Relaxed structures: I4/m Ti5Te4(110) on Fm-3m InTe(100)

6 cells of Ti5Te4(110) on 8 of InTe(100), with [1-1-3] along [011]; the film is strained by −0.8% and −3.8% in the plane and +1.7% along its normal. The learned potential PET-MAD placed the film on the substrate, for up to three pairs of terminations. DFT then relaxed up to 6 Å on each side of the interface, with the rest of the substrate held and the rest of the film rigid, and the same atoms of each slab alone.

The interface (32 In, 80 Te and 60 Ti atoms), relaxed in r2SCAN+rVV10:
172
Lattice="-8.7645 0 0 -4.3823 -17.5291 0 0 0 38.4" pbc="T T F"
Te -8.767 -13.152 6.954
Te -4.385 -13.152 6.954
Te -8.767 -8.769 6.954
Te -4.385 -8.769 6.954
Te -8.767 -4.387 6.954
Te -4.385 -4.387 6.954
Te -4.385 -0.005 6.954
Te -0.003 -0.005 6.954
In -10.959 -15.347 7.239
In -6.577 -15.347 7.239
In -10.959 -10.964 7.239
In -6.577 -10.964 7.239
In -6.577 -6.582 7.239
In -2.194 -6.582 7.239
In -6.577 -2.2 7.239
In -2.194 -2.2 7.239
In -8.763 -13.152 10.067
In -4.381 -13.152 10.067
In -8.763 -8.77 10.067
In -4.381 -8.77 10.067
In -8.763 -4.387 10.067
In -4.381 -4.387 10.067
In -8.763 -0.005 10.067
In -4.381 -0.005 10.067
Te -10.956 -15.341 10.251
Te -6.574 -15.341 10.251
Te -10.956 -10.959 10.251
Te -6.574 -10.959 10.251
Te -6.574 -6.577 10.251
Te -2.191 -6.577 10.251
Te -6.574 -2.195 10.251
Te -2.191 -2.195 10.251
In -11.018 -15.345 13.238
Te -4.393 -13.136 13.217
Te -4.444 -0.01 13.211
Te -4.319 -4.355 13.276
In -6.614 -15.351 13.433
In -10.923 -10.95 13.388
In -6.608 -10.974 13.381
Te -8.742 -8.757 13.357
In -6.51 -6.577 13.389
Te -8.756 -4.397 13.428
In -2.156 -2.137 13.354
Te -8.826 -13.151 13.487
Te -4.316 -8.794 13.471
In -2.161 -6.586 13.456
In -6.606 -2.222 13.54
Te -0.016 -0.011 13.525
Te -11.064 -15.335 16.092
In -8.877 -17.498 16.221
In -4.21 -4.282 16.228
In -4.451 -13.136 16.264
Te -6.579 -11.017 16.3
Te -2.17 -6.464 16.402
In -8.797 -4.392 16.447
Te -2.201 -2.051 16.403
In -8.665 -8.685 16.483
In -8.703 -13.17 16.642
In -4.321 -8.715 16.56
Te -6.231 -6.448 16.646
Te -6.713 -15.371 16.736
In -12.992 -17.461 16.774
Te -10.91 -10.954 16.835
Te -6.503 -2.346 16.778
Ti -10.073 -12.498 19.243
Ti -3.414 -9.794 19.238
Ti -7.789 -3.792 19.234
Ti -1.275 -0.968 19.184
Ti -7.77 -15.521 19.409
Te -10.461 -15.269 19.358
Te -4.059 -12.492 19.352
Te -6.148 -9.474 19.372
Ti -5.722 -6.775 19.437
Te -8.425 -6.513 19.397
Te -1.738 -3.686 19.393
Te -3.981 -0.696 19.354
Te -5.208 -15.91 20.11
Te -7.484 -12.885 20.087
Te -9.598 -9.954 20.133
Te -3.1 -7.128 20.069
Te -5.234 -4.161 20.072
Te -7.488 -1.211 20.113
Ti -9.967 -17.163 21.337
Ti -12.115 -14.284 21.317
Ti -5.589 -11.32 21.322
Ti -3.359 -2.566 21.314
Ti -7.73 -8.386 21.365
Ti -10.005 -5.53 21.385
Ti -11.499 -11.444 21.702
Ti -7.125 -17.285 21.755
Ti -9.318 -14.348 21.779
Ti -4.921 -8.558 21.774
Ti -7.132 -5.589 21.766
Ti -9.308 -2.706 21.769
Ti -6.543 -14.525 22.14
Ti -6.535 -2.834 22.141
Ti -13.095 -17.447 22.198
Ti -8.708 -11.589 22.19
Ti -10.912 -8.655 22.177
Ti -4.327 -5.762 22.161
Te -4.631 -12.916 23.343
Te -11.211 -15.835 23.393
Te -6.827 -10.002 23.402
Te -9.022 -7.072 23.411
Te -2.464 -4.142 23.399
Te -4.637 -1.231 23.363
Ti -8.59 -16.115 24.058
Ti -10.781 -13.193 24.058
Ti -4.208 -10.272 24.058
Ti -6.399 -7.35 24.058
Ti -8.59 -4.429 24.058
Ti -2.017 -1.507 24.058
Te -5.88 -16.335 24.201
Te -8.071 -13.413 24.201
Te -10.263 -10.492 24.201
Te -3.689 -7.57 24.201
Te -5.88 -4.649 24.201
Te -8.071 -1.727 24.201
Te -9.489 -16.82 26.579
Te -11.68 -13.899 26.579
Te -5.107 -10.977 26.579
Te -7.298 -8.056 26.579
Te -9.489 -5.134 26.579
Te -2.916 -2.213 26.579
Ti -6.781 -17.04 26.727
Ti -8.972 -14.118 26.727
Ti -11.163 -11.197 26.727
Ti -4.59 -8.275 26.727
Ti -6.781 -5.354 26.727
Ti -8.972 -2.432 26.727
Te -12.907 -17.302 27.389
Te -6.334 -14.381 27.389
Te -8.525 -11.459 27.389
Te -10.716 -8.538 27.389
Te -4.143 -5.616 27.389
Te -6.334 -2.695 27.389
Ti -11.042 -15.714 28.609
Ti -4.468 -12.792 28.609
Ti -6.659 -9.871 28.609
Ti -8.851 -6.949 28.609
Ti -2.277 -4.027 28.609
Ti -4.468 -1.106 28.609
Ti -8.213 -15.832 28.984
Ti -10.404 -12.91 28.984
Ti -3.831 -9.989 28.984
Ti -6.022 -7.067 28.984
Ti -8.213 -4.146 28.984
Ti -1.64 -1.224 28.984
Ti -5.389 -15.959 29.469
Ti -7.58 -13.037 29.469
Ti -9.771 -10.116 29.469
Ti -3.198 -7.194 29.469
Ti -5.389 -4.272 29.469
Ti -7.58 -1.351 29.469
Te -10.11 -17.296 30.705
Te -12.301 -14.374 30.705
Te -5.728 -11.453 30.705
Te -7.919 -8.531 30.705
Te -10.11 -5.609 30.705
Te -3.537 -2.688 30.705
Ti -9.626 -14.617 31.004
Ti -3.052 -11.696 31.004
Ti -5.243 -8.774 31.004
Ti -7.434 -5.853 31.004
Ti -0.861 -2.931 31.004
Ti -3.052 -0.01 31.004
Te -6.977 -14.882 31.506
Te -9.168 -11.96 31.506
Te -2.595 -9.039 31.506
Te -4.786 -6.117 31.506
Te -6.977 -3.196 31.506
Te -0.404 -0.275 31.506

The strained slab of I4/m Ti5Te4(110) alone (48 Te and 60 Ti atoms), relaxed in r2SCAN+rVV10:
108
Lattice="-8.7645 0 0 -4.3823 -17.5291 0 0 0 25.6" pbc="T T F"
Te -10.561 -15.319 6.695
Te -3.987 -12.397 6.695
Te -6.179 -9.476 6.694
Te -8.369 -6.554 6.695
Te -1.796 -3.633 6.695
Te -3.988 -0.711 6.695
Ti -7.914 -15.583 7.214
Ti -10.103 -12.663 7.215
Ti -3.532 -9.739 7.213
Ti -5.721 -6.82 7.214
Ti -7.913 -3.898 7.215
Ti -1.34 -0.976 7.214
Te -5.254 -15.839 7.472
Te -7.444 -12.918 7.472
Te -9.636 -9.996 7.472
Te -3.062 -7.074 7.472
Te -5.253 -4.154 7.472
Te -7.445 -1.232 7.472
Ti -10.002 -17.203 8.713
Ti -12.194 -14.28 8.713
Ti -5.62 -11.36 8.713
Ti -7.812 -8.438 8.713
Ti -10.002 -5.516 8.713
Ti -3.429 -2.595 8.713
Ti -7.136 -17.293 9.208
Ti -9.327 -14.372 9.208
Ti -11.519 -11.449 9.208
Ti -4.945 -8.529 9.208
Ti -7.136 -5.607 9.208
Ti -9.328 -2.685 9.208
Ti -13.07 -17.408 9.566
Ti -6.495 -14.487 9.566
Ti -8.688 -11.565 9.566
Ti -10.878 -8.644 9.566
Ti -4.305 -5.722 9.566
Ti -6.496 -2.801 9.566
Te -11.213 -15.829 10.783
Te -4.639 -12.908 10.784
Te -6.831 -9.986 10.783
Te -9.022 -7.064 10.784
Te -2.448 -4.143 10.783
Te -4.639 -1.222 10.783
Ti -8.585 -16.102 11.466
Ti -10.777 -13.18 11.466
Ti -4.203 -10.258 11.466
Ti -6.394 -7.337 11.466
Ti -8.585 -4.415 11.466
Ti -2.012 -1.494 11.466
Te -5.876 -16.321 11.609
Te -8.067 -13.4 11.609
Te -10.258 -10.478 11.609
Te -3.685 -7.557 11.609
Te -5.876 -4.635 11.609
Te -8.067 -1.714 11.609
Te -9.485 -16.807 13.988
Te -11.676 -13.886 13.988
Te -5.103 -10.964 13.988
Te -7.294 -8.043 13.988
Te -9.485 -5.121 13.988
Te -2.912 -2.199 13.988
Ti -6.777 -17.027 14.135
Ti -8.968 -14.105 14.135
Ti -11.159 -11.184 14.135
Ti -4.586 -8.262 14.135
Ti -6.777 -5.341 14.135
Ti -8.968 -2.419 14.135
Te -12.903 -17.289 14.798
Te -6.33 -14.368 14.798
Te -8.521 -11.446 14.798
Te -10.712 -8.525 14.798
Te -4.138 -5.603 14.798
Te -6.33 -2.682 14.798
Ti -11.037 -15.7 16.017
Ti -4.464 -12.779 16.017
Ti -6.655 -9.857 16.017
Ti -8.846 -6.936 16.017
Ti -2.273 -4.014 16.017
Ti -4.464 -1.093 16.017
Ti -8.209 -15.818 16.392
Ti -10.4 -12.897 16.392
Ti -3.826 -9.975 16.392
Ti -6.018 -7.054 16.392
Ti -8.209 -4.132 16.392
Ti -1.635 -1.211 16.392
Ti -5.384 -15.945 16.878
Ti -7.576 -13.024 16.878
Ti -9.767 -10.102 16.878
Ti -3.193 -7.181 16.878
Ti -5.384 -4.259 16.878
Ti -7.576 -1.338 16.878
Te -10.105 -17.282 18.114
Te -12.297 -14.361 18.114
Te -5.723 -11.439 18.114
Te -7.914 -8.518 18.114
Te -10.105 -5.596 18.114
Te -3.532 -2.675 18.114
Ti -7.43 -17.525 18.412
Ti -9.621 -14.604 18.412
Ti -3.048 -11.682 18.412
Ti -5.239 -8.761 18.412
Ti -7.43 -5.839 18.412
Ti -0.857 -2.918 18.412
Te -6.973 -14.869 18.915
Te -9.164 -11.947 18.915
Te -2.591 -9.026 18.915
Te -4.782 -6.104 18.915
Te -6.973 -3.183 18.915
Te -0.399 -0.261 18.915
